Relaxed structures from a DFT study of the aqueous cleavage of the In-N bond of In(OH)2(H2O)-NHIn(OH)2(H2O) (a cluster model of InN) by F⁻; 3 further explicit waters

They can include metastable forms and fragments. Learned potentials proposed many of the starting structures.

The reactants' complex (1 F, 15 H, 2 In, 1 N and 9 O atoms, charge -1, singlet), relaxed in B3LYP-D4 in a continuum of water:
28
pbc="F F F"
O -1.933 -0.395 -1.551
In -1.964 0.246 0.44
O -3.794 0.556 1.316
O -0.837 -1.141 1.519
N -0.518 1.863 0.325
In 1.497 1.149 -0.093
O 1.557 -1.006 0.43
O 2.177 1.704 1.834
O 0.622 0.282 -2.104
F 1.606 -2.107 -1.851
O -0.928 -2.941 -1.844
O 0.447 0.381 3.474
O 3.079 1.861 -1.208
H -2.697 -0.081 -2.059
H -4.383 0.998 0.685
H 0.665 -1.206 0.852
H -1.307 -1.97 1.693
H -0.499 2.396 1.199
H 1.6 -1.541 -0.429
H 3.097 1.429 1.96
H -0.353 0.09 -2.012
H 1.036 -0.627 -2.165
H 0.031 -2.705 -1.861
H -1.374 -2.066 -1.754
H 1.108 0.857 2.905
H -0.037 -0.2 2.844
H 2.924 1.658 -2.142
H -0.821 2.518 -0.402

The products' complex (1 F, 15 H, 2 In, 1 N and 9 O atoms, charge -1, singlet), relaxed in B3LYP-D4 in a continuum of water:
28
pbc="F F F"
O 2.326 -0.952 -1.355
In 0.878 0.495 -1.637
O 0.975 2.045 -0.262
O 1.024 1.137 -3.589
N -1.098 -0.433 -1.28
In 0.49 -1.187 2.138
O 0.581 -1.802 4.097
O -0.115 0.787 1.989
O -0.522 -2.371 0.775
F 2.42 -1.192 1.388
O -1.135 3.545 -0.847
O -2.397 1.509 0.654
O 0.932 -3.314 -1.373
H 2.475 -1.02 -0.387
H 0.669 1.663 0.594
H 0.403 1.867 -3.738
H 1.48 -2.493 -1.469
H -0.992 -1.225 -0.617
H 0.741 -2.758 4.127
H -0.007 1.237 2.841
H -1.213 -2.888 1.216
H -1.541 -0.777 -2.135
H -1.042 4.406 -0.414
H -0.288 3.046 -0.634
H -2.079 2.291 0.152
H -1.729 0.245 -0.829
H -1.609 1.236 1.186
H 0.373 -3.099 -0.59

An intermediate (1 F, 15 H, 2 In, 1 N and 9 O atoms, charge -1, singlet), relaxed in B3LYP-D4 in a continuum of water:
28
pbc="F F F"
O 1.603 -2.159 -0.668
In 0.023 -0.979 -1.547
O 0.241 -1.392 -3.578
O -1.579 -1.963 -0.62
N 1.005 0.838 -0.841
In 1.116 1.123 1.307
O -0.194 0.173 2.623
O 2.748 2.121 2.113
O 2.404 -0.818 1.351
F -0.208 2.803 1.188
O -2.506 -0.435 1.39
O -1.64 0.557 -2.231
O -2.376 1.88 -0.047
H 1.29 -3.049 -0.447
H 0.935 -2.06 -3.687
H -2.2 -1.034 0.653
H -1.25 -2.786 -0.227
H 1.966 0.817 -1.196
H -1.668 -0.236 1.892
H 2.521 3.055 2.233
H 2.119 -1.417 0.557
H 3.347 -0.632 1.226
H 0.218 -0.642 2.946
H -2.526 1.069 0.506
H -1.944 1.097 -1.439
H -2.434 0.11 -2.563
H 0.568 1.66 -1.265
H -1.581 2.298 0.371

A reactant or product on its own (9 H, 2 In, 1 N and 6 O atoms, singlet), relaxed in B3LYP-D4 in a continuum of water:
18
pbc="F F F"
O -2.229 1.832 -2.469
In -0.984 1.252 -0.965
O -0.206 2.539 0.424
O -2.22 -0.074 0.32
N 0.563 -0.207 -1.372
In 1.303 -1.024 0.517
O -0.541 -1.756 1.215
O 1.794 0.762 1.458
O 2.682 -2.544 0.463
H -2.648 2.674 -2.23
H 0.494 2.023 0.883
H -1.608 -0.803 0.74
H -2.925 -0.537 -0.162
H 0.206 -0.956 -1.974
H -0.545 -1.877 2.176
H 1.962 0.624 2.402
H 3.574 -2.164 0.467
H 1.327 0.236 -1.892
